Relaxed surfaces of PbSi7 (P-43m)

Miller indices refer to the conventional cell with roughly a = 5.6 Å. A slab's termination, or an adsorbate's site, needn't be the most stable one. Unless it was free, the lattice is the bulk crystal's, which may come from another functional.

A (100) slab (6 Pb and 42 Si atoms), relaxed in PBEsol with the first 16 atoms held:
48
Lattice="7.9194 0 0 0 7.9194 0 0 0 29.7351" pbc="T T F"
Pb 0 0 12.81
Si 3.96 0 12.81
Si 0 3.96 12.81
Pb 3.96 3.96 12.81
Si 2.099 0 14.294
Si 5.82 0 14.294
Si 1.86 3.96 14.294
Si 6.059 3.96 14.294
Si 1.98 1.98 15.61
Si 5.94 1.98 15.61
Si 1.98 5.94 15.61
Si 5.94 5.94 15.61
Si 3.96 1.86 16.925
Si 0 2.099 16.925
Si 0 5.82 16.925
Si 3.96 6.059 16.925
Pb 7.912 0.71 6.762
Pb 3.946 3.251 6.762
Si 3.952 0.821 8.088
Si 7.909 3.137 8.095
Si 1.865 0.017 8.671
Si 6.039 0.017 8.672
Si 2.078 3.939 8.68
Si 5.82 3.942 8.669
Si 1.972 5.941 9.981
Si 5.931 5.937 9.979
Si 1.97 1.974 10.059
Si 5.926 1.981 10.053
Si 7.905 2.117 11.35
Si 7.91 5.784 11.302
Si 3.951 6.094 11.303
Si 3.95 1.844 11.353
Si 3.975 0.009 18.402
Pb 3.857 3.955 18.443
Si 7.875 3.964 18.386
Pb 7.909 7.904 18.424
Si 2.115 0.047 19.895
Si 6.009 3.956 19.881
Si 5.806 0.014 19.991
Si 1.704 3.961 20.079
Si 6.114 2.021 21.227
Si 6.358 5.871 21.215
Si 2.382 6.025 21.189
Si 2.471 1.922 21.298
Si 0.381 2.749 21.922
Si 4.429 6.899 22.02
Si 0.455 5.107 22.219
Si 4.326 1.312 22.714

A (210) slab (5 Pb and 35 Si atoms), relaxed in PBEsol with the first 14 atoms held:
40
Lattice="5.5999 0 0 0 12.5217 0 0 0 26.7904" pbc="T T F"
Si 2.8 0 11.479
Si 0 6.261 11.479
Si 4.115 8.026 12.067
Si 1.485 1.84 12.219
Si 2.8 3.757 12.731
Pb 0 10.017 12.731
Si 1.485 5.673 13.244
Si 4.115 12.009 13.395
Si 0 1.252 13.983
Si 2.8 7.513 13.983
Si 4.115 3.017 14.572
Si 1.485 9.353 14.723
Pb 0 5.009 15.236
Si 2.8 11.27 15.236
Pb 4.797 6.888 7.44
Si 1.806 3.23 8.052
Si 1.895 11.269 8.248
Si 3.673 9.437 8.349
Si 2.556 1.046 8.556
Si 2.921 5.261 8.95
Si 5.347 10.942 9.065
Si 1.173 6.844 9.525
Si 4.428 0.469 9.755
Pb 0.163 2.707 10.094
Si 2.655 8.573 10.285
Si 1.578 10.632 10.695
Si 4.053 4.577 10.899
Si 1.305 0.531 15.882
Si 4.125 7.084 15.855
Si 2.841 2.304 16.346
Si 5.54 8.869 16.462
Si 3.923 10.506 17.17
Si 3.074 6.413 17.842
Si 2.281 4.137 17.868
Si 5.584 4.377 18.04
Si 1.774 9.971 18.153
Si 1.123 7.722 18.316
Pb 0.053 12.377 18.278
Si 4.042 2.595 18.374
Si 5.009 6.331 19.234

A (111) slab (8 Pb and 56 Si atoms), relaxed in PBEsol with the first 16 atoms held:
64
Lattice="7.9194 0 0 0 13.7168 0 0 0 27.3523" pbc="T T F"
Si 1.86 3.498 13.676
Si 6.059 3.498 13.676
Si 0 6.72 13.676
Si 2.099 10.357 13.676
Si 5.82 10.357 13.676
Si 3.96 13.579 13.676
Si 0 0 13.871
Si 3.96 6.858 13.871
Si 0 2.286 14.533
Pb 3.96 2.286 14.533
Si 1.98 5.715 14.533
Si 5.94 5.715 14.533
Pb 0 9.145 14.533
Si 3.96 9.145 14.533
Si 1.98 12.574 14.533
Si 5.94 12.574 14.533
Pb 0 6.429 6.715
Si 0 12.638 7.169
Pb 3.96 11.942 7.771
Si 1.876 0.012 7.938
Si 6.043 0.012 7.938
Si 1.289 8.481 8.132
Si 6.631 8.481 8.132
Si 1.882 2.312 8.194
Si 6.038 2.312 8.194
Si 3.96 3.476 8.166
Si 0 3.844 8.24
Si 0 10.498 8.248
Si 3.96 5.811 8.327
Si 2.106 1.255 10.382
Si 5.813 1.255 10.382
Si 3.96 4.296 10.444
Si 1.751 8.124 10.407
Si 6.169 8.124 10.407
Si 0 4.524 10.524
Si 0 11.128 10.496
Si 3.96 11.481 10.48
Pb 3.96 6.92 11.158
Pb 0 13.648 11.204
Si 3.96 0.047 11.259
Si 0 6.825 11.316
Si 2.031 10.287 11.336
Si 5.888 10.287 11.336
Si 1.946 3.416 11.352
Si 5.973 3.416 11.352
Si 0 2.412 16.873
Si 1.851 5.647 16.897
Si 6.069 5.647 16.897
Si 3.96 9.257 16.922
Si 2.081 12.484 16.893
Si 5.839 12.484 16.893
Si 0 11.438 17.044
Si 2.017 7.965 17.072
Si 5.902 7.965 17.072
Si 0 9.121 17.338
Si 1.811 1.036 17.425
Si 6.108 1.036 17.425
Si 3.96 2.26 17.393
Si 3.96 4.761 17.421
Pb 0 4.527 18.585
Pb 3.96 11.448 18.579
Si 2.753 1.562 19.522
Si 5.166 1.562 19.522
Si 3.96 3.643 19.484

A (311) slab (7 Pb and 49 Si atoms), relaxed in PBEsol with the first 21 atoms held:
56
Lattice="7.9194 0 0 3.9597 13.1328 0 0 0 26.137" pbc="T T F"
Si 7.919 1.122 10.689
Si 1.98 1.791 11.828
Si 5.94 1.791 11.828
Pb 3.96 8.357 11.828
Si 7.919 8.357 11.828
Si 2.099 4.143 12.173
Si 5.82 4.143 12.173
Si 3.96 10.889 12.275
Si 7.919 10.673 12.377
Si 3.96 4.776 13.516
Pb 7.919 4.776 13.516
Si 5.94 11.342 13.516
Si 9.899 11.342 13.516
Si 1.86 0.561 13.862
Si 6.059 0.561 13.862
Si 7.919 7.308 13.964
Si 3.96 7.091 14.066
Pb 3.96 1.194 15.205
Si 7.919 1.194 15.205
Si 5.94 7.76 15.205
Si 9.899 7.76 15.205
Si 3.153 9.419 7.169
Si 7.256 7.911 8.267
Si 5.197 9.059 8.433
Pb 7.172 2.859 8.57
Si 3.714 5.199 8.588
Si 5.703 11.31 8.644
Si 9.414 8.804 8.726
Si 10.248 11.089 8.711
Si 7.67 5.577 8.936
Si 4.5 3.084 9.113
Pb 7.957 11.845 9.877
Si 5.615 5.211 10.111
Si 1.857 5.324 10.118
Si 4.016 11.924 10.166
Si 6.155 7.643 10.422
Si 3.969 1.336 10.586
Si 9.749 7.589 10.626
Si 5.964 10.116 15.559
Si 9.907 10.115 15.558
Si 3.947 3.789 15.716
Si 7.908 3.48 15.82
Si 7.935 10.491 16.803
Si 1.946 4.377 16.898
Si 5.956 4.386 16.9
Si 9.757 6.739 17.348
Si 7.922 0.243 17.398
Si 6.129 6.746 17.358
Pb 3.976 10.414 17.389
Si 7.927 12.858 17.436
Si 3.987 7.634 17.456
Si 1.184 2.604 18.284
Si 6.719 2.602 18.274
Si 1.998 0.475 18.6
Si 5.93 0.466 18.617
Pb 7.946 8.359 18.749

A (211) slab (10 Pb and 70 Si atoms), relaxed in PBEsol with the first 24 atoms held:
80
Lattice="7.9194 0 0 0 19.3985 0 0 0 25.8507" pbc="T T F"
Pb 0 3.233 11.782
Si 3.96 3.233 11.782
Si 0 5.804 11.782
Pb 0 12.932 11.782
Si 3.96 12.932 11.782
Si 0 15.504 11.782
Si 3.96 5.609 11.92
Si 3.96 15.308 11.92
Si 1.98 6.466 12.925
Si 5.94 6.466 12.925
Si 1.86 8.842 12.856
Si 6.059 8.842 12.856
Si 1.98 16.165 12.925
Si 5.94 16.165 12.925
Si 1.86 18.541 12.856
Si 6.059 18.541 12.856
Si 0 0 14.068
Pb 3.96 0 14.068
Si 3.96 2.571 14.068
Si 0 9.699 14.068
Pb 3.96 9.699 14.068
Si 3.96 12.27 14.068
Si 0 2.376 14.206
Si 0 12.075 14.206
Si 3.96 0.287 7.282
Pb 0 1.136 7.256
Si 0 10.741 7.532
Si 1.757 12.249 8.102
Si 6.162 12.249 8.102
Si 3.96 2.366 8.259
Si 1.762 3.105 8.44
Si 6.157 3.105 8.44
Si 3.96 11.475 8.455
Si 1.784 14.41 8.998
Si 6.135 14.41 8.998
Pb 3.96 6.683 9.061
Pb 3.96 15.907 9.285
Si 1.756 5.286 9.395
Si 6.163 5.286 9.395
Si 0 18.551 9.352
Si 3.96 18.718 9.424
Si 0 9.274 9.481
Si 0 15.937 9.462
Si 0 6.808 9.553
Si 3.96 9.371 9.552
Si 2.165 12.176 10.509
Si 5.754 12.176 10.509
Si 2.166 2.21 10.591
Si 5.754 2.21 10.591
Si 1.946 19.231 10.613
Si 5.973 19.231 10.613
Si 1.96 9.801 10.717
Si 5.96 9.801 10.717
Si 1.98 3.32 15.135
Si 5.94 3.32 15.135
Si 1.889 5.692 15.146
Si 6.03 5.692 15.146
Si 1.991 13.055 15.093
Si 5.928 13.055 15.093
Si 1.942 15.426 15.168
Si 5.978 15.426 15.168
Si 3.96 6.032 16.212
Si 0 8.883 16.297
Si 3.96 15.918 16.297
Si 0 18.759 16.342
Si 3.96 8.479 16.715
Si 3.96 18.356 16.696
Si 2.094 0.438 16.765
Si 5.825 0.438 16.765
Si 2.084 9.915 16.795
Si 5.836 9.915 16.795
Si 0 12.995 16.992
Pb 0 15.943 17.007
Pb 0 6.213 17.061
Si 3.96 3.788 17.309
Si 2.204 12.2 17.317
Si 5.715 12.2 17.317
Si 1.873 2.702 17.428
Si 6.046 2.702 17.428
Pb 3.96 14.034 18.511

A (211) slab (5 Pb and 35 Si atoms), relaxed in PBEsol with the first 16 atoms held:
40
Lattice="7.9194 0 0 0 9.6992 0 0 0 24.7076" pbc="T T F"
Si 1.98 0 10.639
Si 5.94 0 10.639
Si 2.099 2.376 10.57
Si 5.82 2.376 10.57
Pb 0 3.233 11.782
Si 3.96 3.233 11.782
Si 0 5.804 11.782
Si 3.96 5.609 11.92
Si 1.98 6.466 12.925
Si 5.94 6.466 12.925
Si 1.86 8.842 12.856
Si 6.059 8.842 12.856
Si 0 0 14.068
Pb 3.96 0 14.068
Si 3.96 2.571 14.068
Si 0 2.376 14.206
Pb 0.795 9.067 6.745
Si 3.473 0.064 7.29
Si 7.891 1.744 7.797
Si 1.471 5.708 7.909
Si 3.626 2.235 7.953
Si 5.876 3.018 8.305
Si 1.633 3.372 8.425
Si 5.988 5.285 8.972
Pb 3.648 6.402 9.3
Si 7.904 6.558 9.535
Si 3.945 9.05 9.483
Si 7.918 9.058 9.472
Si 1.973 3.297 15.195
Si 5.944 3.302 15.186
Si 1.868 5.729 15.227
Si 6.034 5.732 15.223
Si 3.95 6.679 15.803
Si 7.901 9.259 16.351
Si 3.958 8.871 16.653
Si 1.2 1.846 16.961
Si 6.713 1.846 16.957
Pb 7.912 6.543 17.084
Si 1.907 9.493 17.798
Si 5.998 9.504 17.819

A (311) slab (14 Pb and 98 Si atoms), relaxed in PBEsol with the first 44 atoms held:
112
Lattice="7.9194 0 0 0 26.2657 0 0 0 26.239" pbc="T T F"
Si 3.96 10.889 10.689
Si 0 24.022 10.689
Si 0 10.673 10.791
Si 3.96 23.806 10.791
Pb 0 4.776 11.93
Si 3.96 4.776 11.93
Si 1.98 11.342 11.93
Si 5.94 11.342 11.93
Si 0 17.908 11.93
Pb 3.96 17.908 11.93
Si 1.98 24.475 11.93
Si 5.94 24.475 11.93
Si 1.86 0.561 12.275
Si 6.059 0.561 12.275
Si 2.099 13.694 12.275
Si 5.82 13.694 12.275
Si 0 7.308 12.377
Si 3.96 20.44 12.377
Si 3.96 7.091 12.479
Si 0 20.224 12.479
Si 0 1.194 13.618
Pb 3.96 1.194 13.618
Si 1.98 7.76 13.618
Si 5.94 7.76 13.618
Pb 0 14.327 13.618
Si 3.96 14.327 13.618
Si 1.98 20.893 13.618
Si 5.94 20.893 13.618
Si 1.86 10.112 13.964
Si 6.059 10.112 13.964
Si 2.099 23.245 13.964
Si 5.82 23.245 13.964
Si 3.96 3.726 14.066
Si 0 16.859 14.066
Si 0 3.51 14.168
Si 3.96 16.642 14.168
Si 1.98 4.179 15.306
Si 5.94 4.179 15.306
Si 0 10.745 15.306
Pb 3.96 10.745 15.306
Si 1.98 17.311 15.306
Si 5.94 17.311 15.306
Pb 0 23.878 15.306
Si 3.96 23.878 15.306
Si 3.279 18.346 7.404
Si 0.237 3.761 7.52
Si 3.682 20.629 7.805
Pb 0.568 11.908 8.286
Si 7.315 16.895 8.345
Pb 3.346 25.237 8.318
Si 4.318 4.09 8.388
Si 0.313 23.353 8.409
Si 2.077 5 8.549
Si 6.44 5.117 8.532
Si 6.442 7.57 8.481
Si 5.356 18.221 8.617
Si 1.317 18.251 8.721
Si 2.479 22.421 8.655
Si 3.831 14.728 8.807
Si 4.095 1.721 8.94
Si 5.772 20.581 8.851
Si 0.088 1.789 8.987
Si 7.743 14.54 8.973
Si 3.11 12.584 9.238
Si 0.745 25.769 9.156
Si 1.966 7.166 9.476
Pb 0.445 20.677 9.766
Pb 4.284 8.283 9.962
Si 0.005 8.272 10.241
Si 5.758 14.806 10.236
Si 1.848 14.859 10.228
Si 2.107 1.778 10.285
Si 6.029 1.78 10.292
Si 4.091 21.499 10.319
Si 5.729 4.068 10.606
Si 6.138 17.101 10.623
Si 2.124 4.105 10.697
Si 1.831 17.164 10.691
Si 0.038 0.2 15.712
Si 1.969 6.536 15.684
Si 5.954 6.533 15.684
Si 1.992 19.71 15.682
Si 5.982 19.708 15.684
Si 3.946 13.337 15.83
Si 3.996 26.148 15.848
Si 7.907 13.021 15.918
Si 3.961 6.876 16.908
Si 0.033 20.18 16.924
Si 1.997 0.436 17.005
Si 5.995 0.459 16.992
Si 1.933 13.898 17.008
Si 5.966 13.901 17.01
Si 2.104 2.915 17.419
Si 5.827 2.923 17.423
Si 1.851 16.263 17.448
Si 0.008 3.891 17.533
Si 3.961 9.232 17.539
Si 7.909 9.837 17.482
Si 6.119 16.264 17.457
Si 3.99 17.186 17.479
Pb 3.989 20.087 17.493
Si 4.036 23.05 17.531
Pb 0 6.727 17.606
Si 1.971 24.256 17.693
Si 6.107 24.261 17.726
Si 0.074 22.725 17.807
Si 1.185 12.105 18.398
Si 6.719 12.102 18.393
Pb 3.963 4.575 18.738
Si 1.988 9.961 18.701
Si 5.923 9.957 18.725
Pb 0.027 17.927 18.81

A (320) slab (7 Pb and 49 Si atoms), relaxed in PBEsol with the first 20 atoms held:
56
Lattice="5.5999 0 0 0 20.1906 0 0 0 24.8801" pbc="T T F"
Si 4.115 17.59 10.728
Si 1.485 7.354 10.822
Si 2.8 9.319 11.093
Si 0 19.414 11.093
Si 1.485 11.284 11.364
Si 4.115 1.048 11.458
Pb 0 3.106 11.869
Si 2.8 13.202 11.869
Si 4.115 5.165 12.281
Si 1.485 15.119 12.375
Si 0 6.989 12.646
Si 2.8 17.084 12.646
Si 1.485 19.049 12.917
Si 4.115 8.813 13.011
Si 2.8 0.777 13.422
Pb 0 10.872 13.422
Si 4.115 12.931 13.834
Si 1.485 2.695 13.928
Si 2.8 4.659 14.199
Si 0 14.755 14.199
Pb 5.013 18.987 7.065
Si 2.334 9.918 7.447
Si 1.518 16.304 7.801
Si 4.758 1.367 8.108
Si 4.262 5.619 8.275
Pb 0.372 7.926 8.431
Si 1.565 11.912 8.393
Si 2.323 14.162 8.487
Si 5.378 3.575 8.749
Si 2.884 18.074 8.757
Si 4.022 9.672 9.127
Si 1.236 19.886 9.16
Si 2.852 1.432 9.521
Si 5.276 11.589 9.683
Si 1.82 3.543 9.795
Si 4.068 13.59 9.944
Pb 0.188 15.575 10.116
Si 2.964 5.563 10.282
Si 1.342 6.577 14.615
Si 4.011 16.495 14.612
Si 2.953 8.347 14.962
Pb 0.152 18.439 15.134
Si 4.303 0.486 15.3
Si 5.57 2.442 15.733
Si 3.098 12.691 15.897
Si 2.344 10.402 16.147
Si 1.229 14.204 16.145
Si 3.712 3.855 16.201
Si 2.271 16.418 16.244
Si 0.063 10.743 16.296
Pb 4.903 6.503 16.635
Si 2.569 0.05 16.755
Si 1.986 2.262 16.943
Si 4.109 9.128 17.079
Si 5.103 12.834 17.218
Si 1.504 18.259 17.542
